Relaxed surfaces of Sr3Ir8Ge7Si (Amm2)

Miller indices refer to the conventional cell with roughly a = 4.2 Å, b = 4.2 Å, c = 40.4 Å. A slab's termination, or an adsorbate's site, needn't be the most stable one. Unless it was free, the lattice is the bulk crystal's, which may come from another functional.

A (001) slab (7 Ge, 8 Ir, 1 Si and 3 Sr atoms), relaxed in r2SCAN with the first 9 atoms held:
19
Lattice="4.1312 0 0 0 4.2441 0 0 0 34.0789" pbc="T T F"
Ge 0 2.122 13.081
Ir 0 0 14.349
Ir 2.066 2.122 14.391
Ge 2.066 0 15.657
Sr 0 2.122 17.077
Ge 2.066 0 18.495
Ir 0 0 19.805
Ir 2.066 2.122 19.765
Ge 0 2.122 21.071
Ge 2.066 0 7.819
Ir 0 0 9.109
Ir 2.066 2.122 9.071
Ge 0 2.122 10.317
Sr 2.066 0 11.683
Sr 2.066 0 22.466
Ge 0 2.122 23.839
Ir 0 0 25.083
Ir 2.066 2.122 25.12
Si 2.066 0 26.187

A (001) slab (7 Ge, 8 Ir, 1 Si and 3 Sr atoms), relaxed in RPBE with the first 10 atoms held:
19
Lattice="4.1836 0 0 0 4.306 0 0 0 34.4258" pbc="T T F"
Ge 2.092 0 6.555
Ir 2.092 2.153 7.837
Ir 0 0 7.877
Ge 0 2.153 9.101
Sr 2.092 0 10.491
Ge 0 2.153 11.935
Ir 0 0 13.222
Ir 2.092 2.153 13.269
Ge 2.092 0 14.552
Sr 0 2.153 16.005
Ge 2.092 0 17.469
Ir 0 0 18.801
Ir 2.092 2.153 18.763
Ge 0 2.153 20.088
Sr 2.092 0 21.508
Ge 0 2.153 22.911
Ir 0 0 24.172
Ir 2.092 2.153 24.214
Si 2.092 0 25.289

A (001) slab with H added as an adsorbate (14 Ge, 1 H, 16 Ir, 2 Si and 6 Sr atoms), relaxed in RPBE with the first 20 atoms held:
39
Lattice="4.1836 4.306 0 -4.1836 4.306 0 0 0 34.4258" pbc="T T F"
Ge -2.092 4.306 6.555
Ge 2.092 4.306 6.555
Ir -2.092 2.153 7.837
Ir 2.092 2.153 7.837
Ir 0 0 7.877
Ir 0 4.306 7.877
Ge 0 2.153 9.101
Ge 0 6.459 9.101
Sr -2.092 4.306 10.491
Sr 2.092 4.306 10.491
Ge 0 2.153 11.935
Ge 0 6.459 11.935
Ir 0 0 13.222
Ir 0 4.306 13.222
Ir -2.092 2.153 13.269
Ir 2.092 2.153 13.269
Ge -2.092 4.306 14.552
Ge 2.092 4.306 14.552
Sr 0 2.153 16.005
Sr 0 6.459 16.005
Ge -2.092 4.306 17.458
Ge 2.092 4.306 17.466
Ir -2.092 2.155 18.757
Ir -4.181 4.306 18.799
Ir -0.003 4.306 18.799
Ir -2.092 6.457 18.757
Ge 0 2.153 20.079
Ge 0 6.459 20.079
Sr 2.092 4.306 21.489
Sr -2.092 4.306 21.557
Ge 0 2.153 22.998
Ge 0 6.459 22.998
Ir 2.092 2.173 24.302
Ir 0.022 4.306 24.259
Ir 4.162 4.306 24.259
Ir 2.092 6.439 24.302
Si -2.092 4.306 25.397
Si 2.092 4.306 25.42
H -2.092 4.306 26.902

A (001) slab with H added as an adsorbate (14 Ge, 1 H, 16 Ir, 2 Si and 6 Sr atoms), relaxed in RPBE with the first 20 atoms held:
39
Lattice="4.1836 4.306 0 -4.1836 4.306 0 0 0 34.4258" pbc="T T F"
Si -2.092 4.306 6.635
Si 2.092 4.306 6.635
Ir -2.092 2.153 7.709
Ir 2.092 2.153 7.709
Ir 0 0 7.751
Ir 0 4.306 7.751
Ge 0 2.153 9.013
Ge 0 6.459 9.013
Sr -2.092 4.306 10.41
Sr 2.092 4.306 10.41
Ge 0 2.153 11.854
Ge 0 6.459 11.854
Ir 0 0 13.14
Ir 0 4.306 13.14
Ir -2.092 2.153 13.184
Ir 2.092 2.153 13.184
Ge -2.092 4.306 14.471
Ge 2.092 4.306 14.471
Sr 0 2.153 15.921
Sr 0 6.459 15.921
Ge -2.092 4.305 17.369
Ge 2.092 4.305 17.376
Ir -2.092 2.154 18.666
Ir -4.181 4.305 18.708
Ir -0.003 4.305 18.708
Ir -2.092 6.456 18.666
Ge 0 2.152 19.986
Ge 0 6.458 19.986
Sr 2.092 4.304 21.394
Sr -2.092 4.304 21.469
Ge 0 2.151 22.905
Ge 0 6.457 22.905
Ir 0.043 4.304 24.143
Ir 4.14 4.304 24.143
Ir 2.092 2.188 24.184
Ir 2.092 6.421 24.184
Ge -2.092 4.304 25.396
Ge 2.092 4.304 25.547
H -2.092 4.304 26.953

A (001) slab with CO added as an adsorbate (1 C, 14 Ge, 16 Ir, 1 O, 2 Si and 6 Sr atoms), relaxed in RPBE with the first 20 atoms held:
40
Lattice="4.1836 4.306 0 -4.1836 4.306 0 0 0 34.4258" pbc="T T F"
Si -2.092 4.306 6.635
Si 2.092 4.306 6.635
Ir -2.092 2.153 7.709
Ir 2.092 2.153 7.709
Ir 0 0 7.751
Ir 0 4.306 7.751
Ge 0 2.153 9.013
Ge 0 6.459 9.013
Sr -2.092 4.306 10.41
Sr 2.092 4.306 10.41
Ge 0 2.153 11.854
Ge 0 6.459 11.854
Ir 0 0 13.14
Ir 0 4.306 13.14
Ir -2.092 2.153 13.184
Ir 2.092 2.153 13.184
Ge -2.092 4.306 14.471
Ge 2.092 4.306 14.471
Sr 0 2.153 15.921
Sr 0 6.459 15.921
Ge -2.092 4.306 17.397
Ge 2.092 4.306 17.397
Ir 0 0 18.728
Ir -2.092 2.153 18.688
Ir 2.092 2.153 18.688
Ir 0 4.306 18.728
Ge 0 2.153 20.012
Ge 0 6.459 20.012
Sr -2.092 4.306 21.442
Sr 2.092 4.306 21.442
Ge 0 2.153 22.839
Ge 0 6.459 22.839
Ir 0 0 24.064
Ir -2.092 2.153 24.104
Ir 2.092 2.153 24.104
Ir 0 4.306 24.064
Ge -2.092 4.306 25.394
Ge 2.092 4.306 25.395
O 2.092 2.578 29.547
C -2.092 5.744 29.572

A (001) slab with CO added as an adsorbate (1 C, 14 Ge, 16 Ir, 1 O, 2 Si and 6 Sr atoms), relaxed in RPBE with the first 20 atoms held:
40
Lattice="4.1836 4.306 0 -4.1836 4.306 0 0 0 34.4258" pbc="T T F"
Ge -2.092 4.306 6.555
Ge 2.092 4.306 6.555
Ir -2.092 2.153 7.837
Ir 2.092 2.153 7.837
Ir 0 0 7.877
Ir 0 4.306 7.877
Ge 0 2.153 9.101
Ge 0 6.459 9.101
Sr -2.092 4.306 10.491
Sr 2.092 4.306 10.491
Ge 0 2.153 11.935
Ge 0 6.459 11.935
Ir 0 0 13.222
Ir 0 4.306 13.222
Ir -2.092 2.153 13.269
Ir 2.092 2.153 13.269
Ge -2.092 4.306 14.552
Ge 2.092 4.306 14.552
Sr 0 2.153 16.005
Sr 0 6.459 16.005
Ge -2.092 4.306 17.461
Ge 2.092 4.306 17.465
Ir -2.092 2.154 18.754
Ir -4.182 4.306 18.795
Ir -0.002 4.306 18.795
Ir -2.092 6.457 18.754
Ge 0 2.153 20.08
Ge 0 6.459 20.08
Sr 2.092 4.305 21.491
Sr -2.092 4.306 21.552
Ge 0 2.154 22.996
Ge 0 6.46 22.996
Ir 2.092 2.185 24.322
Ir 0.038 4.307 24.276
Ir 4.146 4.307 24.276
Ir 2.092 6.428 24.322
Si -2.092 4.306 25.289
Si 2.092 4.307 25.474
C -2.092 4.352 27.172
O -2.092 4.397 28.327

A (001) slab with CO added as an adsorbate (1 C, 14 Ge, 16 Ir, 1 O, 2 Si and 6 Sr atoms), relaxed in RPBE with the first 20 atoms held:
40
Lattice="4.1836 4.306 0 -4.1836 4.306 0 0 0 34.4258" pbc="T T F"
Ge -2.092 4.306 6.555
Ge 2.092 4.306 6.555
Ir -2.092 2.153 7.837
Ir 2.092 2.153 7.837
Ir 0 0 7.877
Ir 0 4.306 7.877
Ge 0 2.153 9.101
Ge 0 6.459 9.101
Sr -2.092 4.306 10.491
Sr 2.092 4.306 10.491
Ge 0 2.153 11.935
Ge 0 6.459 11.935
Ir 0 0 13.222
Ir 0 4.306 13.222
Ir -2.092 2.153 13.269
Ir 2.092 2.153 13.269
Ge -2.092 4.306 14.552
Ge 2.092 4.306 14.552
Sr 0 2.153 16.005
Sr 0 6.459 16.005
Ge -2.092 4.31 17.478
Ge 2.092 4.302 17.478
Ir 0 0 18.812
Ir -2.092 2.153 18.752
Ir 2.092 2.153 18.776
Ir 0 4.306 18.812
Ge -0.011 2.153 20.094
Ge 0.012 6.459 20.093
Sr -2.092 4.298 21.538
Sr 2.092 4.314 21.538
Ge -0.125 2.153 22.985
Ge 0.125 6.459 22.986
Ir 2.092 2.153 24.108
Ir -4.182 4.306 24.27
Ir 0.001 4.306 24.27
Ir 2.091 6.459 24.73
Si 2.094 4.081 25.4
Si -2.089 4.531 25.4
C 2.068 6.459 26.617
O 2.051 6.459 27.78

A (001) slab (14 Ge, 16 Ir, 2 Si and 6 Sr atoms), relaxed in RPBE with the first 20 atoms held:
38
Lattice="4.1836 4.306 0 -4.1836 4.306 0 0 0 34.4258" pbc="T T F"
Ge -2.092 4.306 6.555
Ge 2.092 4.306 6.555
Ir -2.092 2.153 7.837
Ir 2.092 2.153 7.837
Ir 0 0 7.877
Ir 0 4.306 7.877
Ge 0 2.153 9.101
Ge 0 6.459 9.101
Sr -2.092 4.306 10.491
Sr 2.092 4.306 10.491
Ge 0 2.153 11.935
Ge 0 6.459 11.935
Ir 0 0 13.222
Ir 0 4.306 13.222
Ir -2.092 2.153 13.269
Ir 2.092 2.153 13.269
Ge -2.092 4.306 14.552
Ge 2.092 4.306 14.552
Sr 0 2.153 16.005
Sr 0 6.459 16.005
Ge -2.091 4.306 17.49
Ge 2.092 4.306 17.49
Ir 0.001 0 18.824
Ir -2.091 2.153 18.783
Ir 2.092 2.153 18.784
Ir 0.001 4.306 18.824
Ge 0.001 2.153 20.11
Ge 0.001 6.459 20.109
Sr -2.091 4.306 21.539
Sr 2.093 4.306 21.539
Ge 0.001 2.153 22.946
Ge 0 6.459 22.947
Ir 0.001 0 24.21
Ir 0.001 4.306 24.21
Ir -2.091 2.153 24.254
Ir 2.092 2.153 24.254
Si -2.091 4.306 25.33
Si 2.092 4.306 25.33
